Relaxed structures from a DFT study of perovskite SrTiO3 with 2 La for Sr and 1 Sr vacancy in 4 formula units; lowest arrangement found, stress-free

They can include metastable forms, forms that only their symmetry keeps from distorting, and reference structures, such as a clean host or a free molecule. Many lattices were held, and may come from another functional. Learned potentials proposed many of the starting structures, and made any amorphous part.

A crystal, started in the perovskite structure (La2SrTi4O12), relaxed in PBEsol with the lattice free:
{"group": "Amm2", "cell": {"a": 7.762, "b": 7.672, "c": 7.762}, "sites": [["La", "2a", 0, 0, 0.5007], ["La", "2a", 0, 0, 0.9932], ["O", "4c", 0.2029, 0, 0.2502], ["O", "4c", 0.2668, 0, 0.7633], ["O", "4d", 0, 0.213, 0.7499], ["O", "4e", 0.5, 0.2211, 0.2487], ["O", "8f", 0.232, 0.2459, 0.0026], ["Sr", "2b", 0.5, 0, 0.9944], ["Ti", "8f", 0.2597, 0.2496, 0.7459]]}

A crystal, started in the perovskite structure (La2SrTi4O12), relaxed in r2SCAN+rVV10 with the lattice free:
{"group": "Amm2", "cell": {"a": 7.788, "b": 7.693, "c": 7.766}, "sites": [["La", "2a", 0, 0, 0.5011], ["La", "2a", 0, 0, 0.9945], ["O", "4c", 0.2064, 0, 0.2505], ["O", "4c", 0.2647, 0, 0.76], ["O", "4d", 0, 0.217, 0.7499], ["O", "4e", 0.5, 0.2229, 0.2497], ["O", "8f", 0.2336, 0.2441, 0.0023], ["Sr", "2b", 0.5, 0, 0.9947], ["Ti", "8f", 0.2607, 0.2497, 0.7467]]}

A crystal, started in the perovskite structure (La2SrTi4O12), relaxed in LDA with the lattice free:
{"group": "Amm2", "cell": {"a": 7.704, "b": 7.612, "c": 7.694}, "sites": [["La", "2a", 0, 0, 0.5016], ["La", "2a", 0, 0, 0.9937], ["O", "4c", 0.2031, 0, 0.2503], ["O", "4c", 0.2658, 0, 0.7625], ["O", "4d", 0, 0.2143, 0.7492], ["O", "4e", 0.5, 0.2207, 0.2484], ["O", "8f", 0.232, 0.2452, 0.002], ["Sr", "2b", 0.5, 0, 0.9945], ["Ti", "8f", 0.2597, 0.25, 0.2471]]}
